Relaxed structures from a DFT study of Ga on Al's site at the intrinsic stacking fault on (111) in AlSb (F-43m)

They can include metastable forms, forms that only their symmetry keeps from distorting, and reference structures, such as a clean host or a free molecule. Many lattices were held, and may come from another functional. Learned potentials proposed many of the starting structures, and made any amorphous part.

A periodic cell with the fault and a point defect at one site (95 Al, 1 Ga and 96 Sb atoms), relaxed in r2SCAN:
192
Lattice="13.1117 -7.5701 0 0 15.1401 0 0 0 28.5801" pbc="T T T"
Sb -0.001 0 2.648
Sb 6.555 -3.784 2.659
Sb 10.926 -3.784 2.659
Sb 4.37 0.001 2.659
Sb 8.74 0.001 2.658
Sb 2.184 3.786 2.659
Sb 6.554 3.785 2.659
Sb 10.925 3.785 2.659
Sb -0.001 7.571 2.659
Sb 4.37 7.571 2.658
Sb 8.739 7.57 2.659
Sb 2.185 11.356 2.659
Al 8.741 -5.046 3.55
Al 2.183 -1.26 3.545
Al 6.555 -1.261 3.55
Al -0.001 2.523 3.545
Al 8.74 2.524 3.55
Al 2.185 6.31 3.55
Al 10.926 6.31 3.545
Al 4.37 10.094 3.55
Al 10.926 -1.26 3.55
Al 4.369 2.524 3.55
Al 6.555 6.309 3.55
Al -0.001 10.094 3.55
Sb 8.741 -5.046 6.226
Sb 2.184 -1.261 6.223
Sb 6.556 -1.261 6.226
Sb 10.926 -1.261 6.226
Sb 0 2.522 6.223
Sb 4.37 2.524 6.227
Sb 8.741 2.524 6.226
Sb 2.185 6.309 6.226
Sb 6.556 6.309 6.226
Sb 10.928 6.31 6.223
Sb 0 10.094 6.227
Sb 4.37 10.094 6.226
Al 10.927 -6.308 7.117
Al 4.37 -2.522 7.116
Al 8.741 -2.523 7.118
Al 2.185 1.262 7.117
Al 6.556 1.262 7.118
Al 10.927 1.262 7.118
Al 0 5.046 7.116
Al 4.371 5.047 7.118
Al 8.742 5.048 7.116
Al 2.185 8.832 7.118
Al 6.556 8.832 7.118
Al 0 12.618 7.117
Sb 10.927 -6.308 9.793
Sb 4.371 -2.523 9.792
Sb 8.742 -2.523 9.793
Sb 2.186 1.262 9.793
Sb 6.556 1.262 9.793
Sb 10.927 1.262 9.793
Sb 0.001 5.046 9.792
Sb 4.371 5.047 9.793
Sb 8.742 5.047 9.792
Sb 2.186 8.832 9.793
Sb 6.557 8.832 9.793
Sb 0.001 12.617 9.793
Al 6.556 -3.784 10.691
Al 10.927 -3.785 10.691
Al 0.001 0 10.691
Al 4.371 0 10.691
Al 8.742 0 10.691
Al 2.186 3.785 10.691
Al 6.557 3.785 10.691
Al 10.927 3.785 10.691
Al 0.001 7.57 10.691
Al 4.371 7.57 10.691
Al 8.742 7.57 10.691
Al 2.186 11.355 10.691
Sb 6.556 -3.785 13.378
Sb 10.927 -3.785 13.379
Sb 0.001 0 13.379
Sb 4.371 0 13.379
Sb 8.742 0 13.379
Sb 2.186 3.785 13.378
Sb 6.557 3.785 13.378
Sb 10.927 3.785 13.378
Sb 0.001 7.57 13.378
Sb 4.371 7.57 13.379
Sb 8.742 7.57 13.379
Sb 2.186 11.355 13.379
Al 10.927 -6.308 14.279
Al 4.371 -2.523 14.28
Al 8.742 -2.524 14.279
Al 2.186 1.262 14.279
Al 6.556 1.262 14.279
Al 10.927 1.261 14.279
Al 0.001 5.047 14.28
Al 4.371 5.047 14.279
Al 8.742 5.047 14.28
Al 2.186 8.832 14.279
Al 6.556 8.832 14.279
Al 0.001 12.617 14.279
Sb 10.927 -6.308 16.966
Sb 4.372 -2.523 16.967
Sb 8.742 -2.523 16.966
Sb 2.186 1.262 16.966
Sb 6.557 1.262 16.966
Sb 10.928 1.262 16.966
Sb 0.001 5.047 16.967
Sb 4.372 5.047 16.966
Sb 8.742 5.047 16.967
Sb 2.186 8.832 16.966
Sb 6.557 8.832 16.966
Sb 0.001 12.617 16.966
Al 6.557 -3.785 17.862
Al 10.928 -3.785 17.861
Al 0.001 0 17.861
Al 4.372 0.001 17.861
Al 8.742 0.001 17.861
Al 2.187 3.785 17.861
Al 6.557 3.785 17.862
Al 10.928 3.785 17.861
Al 0.001 7.571 17.862
Al 4.372 7.571 17.861
Al 8.742 7.571 17.861
Al 2.186 11.356 17.861
Sb 6.557 -3.785 20.537
Sb 10.927 -3.784 20.537
Sb 0 0 20.536
Sb 4.371 0 20.537
Sb 8.741 0 20.536
Sb 2.186 3.786 20.537
Sb 6.555 3.785 20.538
Sb 10.927 3.785 20.537
Sb 0 7.572 20.537
Sb 4.371 7.571 20.536
Sb 8.741 7.57 20.537
Sb 2.185 11.356 20.537
Al 8.743 -5.047 21.43
Al 2.185 -1.261 21.428
Al 6.556 -1.261 21.428
Al 10.927 -1.261 21.428
Al 0 2.524 21.428
Al 4.37 2.523 21.43
Al 8.741 2.524 21.428
Al 2.186 6.309 21.428
Al 6.556 6.309 21.428
Al 10.927 6.309 21.428
Al 0 10.095 21.43
Al 4.371 10.094 21.428
Sb 8.742 -5.047 24.107
Sb 2.185 -1.261 24.104
Sb 6.555 -1.261 24.104
Sb 10.926 -1.26 24.104
Sb -0.001 2.524 24.104
Sb 4.368 2.523 24.108
Sb 8.74 2.524 24.104
Sb 2.185 6.309 24.104
Sb 6.555 6.309 24.104
Sb 10.926 6.309 24.104
Sb 0 10.096 24.107
Sb 4.37 10.094 24.104
Al 10.929 -6.309 24.998
Al 4.37 -2.522 24.996
Al 8.741 -2.523 24.996
Al 2.181 1.26 24.999
Al 6.555 1.262 24.996
Al 10.926 1.263 24.996
Al 0 5.048 24.995
Al 4.37 5.047 24.996
Al 8.741 5.047 24.996
Al 2.185 8.833 24.996
Al 6.556 8.832 24.996
Al -0.001 12.622 24.999
Sb 10.933 -6.312 27.674
Sb 4.37 -2.523 27.671
Sb 8.742 -2.524 27.672
Sb 13.11 -2.522 27.671
Sb 2.174 1.257 27.675
Sb 6.551 1.262 27.672
Sb 10.926 1.265 27.672
Sb 4.367 5.045 27.672
Sb 8.739 5.047 27.671
Sb 13.11 5.058 27.676
Sb 2.183 8.836 27.672
Sb 6.557 8.831 27.672
Ga 13.109 -7.569 28.564
Al 6.556 -3.785 28.563
Al 10.929 -3.787 28.564
Al 4.364 0 28.564
Al 8.74 0.001 28.562
Al 2.18 3.783 28.564
Al 6.554 3.786 28.563
Al 10.926 3.79 28.564
Al -0.001 7.572 28.563
Al 4.369 7.571 28.562
Al 8.745 7.57 28.564
Al 2.183 11.361 28.564
